Relaxed crystal structures

Ga2AlAs3 (I-4m2), relaxed in r2SCAN:
{"group": "I-4m2", "cell": {"a": 4.011, "c": 16.999}, "sites": [["Ga", "4e", 0, 0, 0.3332], ["Al", "2a", 0, 0, 0], ["As", "2c", 0, 0.5, 0.25], ["As", "4f", 0, 0.5, 0.5832]]}
